Relaxed point defects in Mg2C3 (C2/m)

Each is one defect in a periodic cell, named by the atoms that it adds and removes. Nearby atoms may have rearranged, and its site needn't be the most stable one. Unless it was free, the lattice is the bulk crystal's, which may come from another functional.

One interstitial H atom (C48HMg32, charge +1), loosely relaxed in r2SCAN:
81
Lattice="-8.331 0 -4.8172 2.4316 0 -9.7239 1.2158 -9.3563 -4.862" pbc="T T T"
Mg 0.677 -9.344 -16.03
Mg -1.691 -7.024 -16.02
Mg -4.056 -4.632 -15.973
C -4.164 -7.011 -15.71
C -3.519 -7.017 -14.552
C 1.267 -7.02 -14.564
C -1.122 -4.683 -14.557
C -5.897 -4.686 -14.522
C -3.505 -2.33 -14.54
C -2.869 -7.03 -13.398
C 1.917 -7.022 -13.406
C -5.242 -4.691 -13.371
C -0.482 -4.691 -13.396
C -2.862 -2.352 -13.382
C -5.281 -0.033 -13.42
Mg 1.775 -9.334 -13.079
Mg -5.358 -7.019 -13.073
Mg -0.581 -7.012 -13.095
Mg -2.953 -4.692 -13.083
Mg -5.326 -2.371 -13.056
Mg -2.897 -7.024 -11.165
Mg 1.863 -7.01 -11.157
Mg -0.504 -4.687 -11.161
Mg 1.887 -2.393 -11.173
Mg -5.286 -4.684 -11.138
Mg -2.887 -2.36 -11.136
Mg -5.297 -0.016 -11.117
C -2.962 -9.353 -10.871
C 1.78 -9.351 -10.861
C -0.605 -7.019 -10.854
C 1.78 -4.679 -10.858
C -2.992 -0.005 -10.859
C -5.404 -7.039 -10.835
C -2.992 -4.685 -10.849
C -5.365 -2.335 -10.832
C -0.576 -2.313 -10.849
C -4.758 -7.033 -9.679
C 0.032 -7.029 -9.693
C -2.346 -4.688 -9.692
C -4.717 -2.339 -9.676
C 0.068 -2.321 -9.693
C -2.346 -0.003 -9.701
H -5.735 -8.572 -8.608
C -4.119 -7.061 -8.519
C 0.674 -7.035 -8.532
C -1.697 -4.687 -8.538
C -6.476 -4.636 -8.503
C -4.064 -2.343 -8.525
C 0.731 -2.311 -8.547
C -6.475 -0.011 -8.505
C -1.696 0.001 -8.549
Mg -1.802 -7.016 -8.224
Mg -6.642 -6.818 -8.171
Mg -4.184 -4.67 -8.217
Mg 0.599 -4.666 -8.241
Mg -6.566 -2.338 -8.212
Mg -1.78 -2.338 -8.234
Mg -4.17 -0.002 -8.239
Mg 0.655 -6.968 -6.311
Mg -1.72 -4.675 -6.307
Mg -4.091 -2.347 -6.294
Mg 0.674 -2.343 -6.318
Mg -6.427 -0.014 -6.308
Mg -1.719 -0.003 -6.328
C -1.804 -7.021 -5.996
C -4.196 -4.674 -5.991
C 0.568 -4.668 -6.003
C -6.594 -2.309 -5.967
C -1.807 -2.334 -6.007
C -3.539 -0.002 -4.853
C 1.208 -4.652 -4.846
C -1.173 -2.341 -4.845
C 1.209 -0.002 -4.844
C -0.543 -2.345 -3.679
C -2.92 -0.016 -3.681
Mg -0.638 -4.672 -3.369
Mg -2.992 -2.368 -3.359
Mg -0.651 -0.019 -3.429
Mg -5.216 -0.099 -3.32
C -0.701 -0.025 -1.182
C -0.054 -0.015 -0.078

One interstitial H atom (C48HMg32, charge -1), loosely relaxed in r2SCAN:
81
Lattice="-8.331 0 -4.8172 2.4316 0 -9.7239 1.2158 -9.3563 -4.862" pbc="T T T"
H -5.28 -8.461 -16.967
Mg -1.674 -6.994 -16.062
Mg -4.047 -9.325 -16.022
Mg 0.727 -9.338 -16.046
Mg -4.039 -4.669 -16.037
C -1.762 -9.334 -15.725
C -4.069 -6.888 -15.672
C -1.124 -9.334 -14.564
C -3.484 -2.386 -14.556
C -3.461 -6.931 -14.503
C -5.895 -4.667 -14.531
C -5.019 -0.081 -13.607
C 1.819 -6.906 -13.452
C -0.487 -9.343 -13.404
C -5.263 -4.672 -13.367
C -0.534 -4.675 -13.377
C -2.854 -2.377 -13.392
C -2.862 -7.013 -13.326
Mg -2.975 -9.337 -13.083
Mg 1.804 -9.318 -13.099
Mg -5.334 -7.044 -13.067
Mg -0.577 -6.993 -13.063
Mg -2.964 -4.687 -13.067
Mg -5.328 -2.331 -13.097
Mg 1.95 -7.11 -11.21
Mg -5.3 -4.667 -11.151
Mg -0.5 -4.684 -11.15
Mg -2.894 -2.332 -11.157
Mg 1.895 -2.325 -11.199
Mg -2.906 -7.012 -11.129
C 1.787 -4.668 -10.866
C -5.388 -2.281 -10.857
C -5.389 -6.996 -10.845
C -0.631 -6.997 -10.839
C -3.016 -4.648 -10.838
C -0.611 -2.33 -10.848
C -4.738 -6.996 -9.696
C 0.053 -6.999 -9.705
C -2.339 -4.653 -9.701
C -4.734 -2.309 -9.702
C 0.049 -2.306 -9.701
C -4.055 -7.004 -8.561
C 0.705 -7.007 -8.555
C -1.663 -4.657 -8.565
C -4.075 -2.34 -8.556
C -6.464 -4.686 -8.542
C 0.698 -2.287 -8.545
C -6.422 -0.018 -8.484
Mg -1.78 -7.013 -8.273
Mg -4.178 -4.685 -8.254
Mg -6.627 -7.114 -8.189
Mg 0.619 -4.667 -8.249
Mg -6.575 -2.328 -8.212
Mg -1.789 -2.33 -8.245
Mg 0.65 -7.045 -6.333
Mg -1.72 -4.682 -6.337
Mg -4.094 -2.36 -6.316
Mg 0.642 -2.328 -6.306
Mg -6.484 -0.023 -6.256
Mg -1.767 -0.002 -6.304
C -1.817 -7.005 -6.076
C -4.145 -4.668 -6.026
C 0.572 -4.666 -6.033
C -6.553 -2.386 -5.995
C -1.825 -2.365 -6.014
C -4.184 -0.017 -6.006
C 0.341 -0.062 -5.802
C -1.223 -6.934 -4.897
C 1.212 -4.672 -4.873
C -1.193 -2.384 -4.851
C -8.27 -0.027 -4.905
C -3.555 -4.677 -4.84
C -3.559 -0.026 -4.841
C 1.156 -0.025 -4.774
C -0.549 -2.392 -3.693
C -2.936 -0.029 -3.676
Mg -0.644 -4.671 -3.372
Mg -3.012 -2.361 -3.366
Mg -5.349 0.001 -3.378
Mg -0.634 -0.025 -3.422
C -0.688 -0.01 -1.197
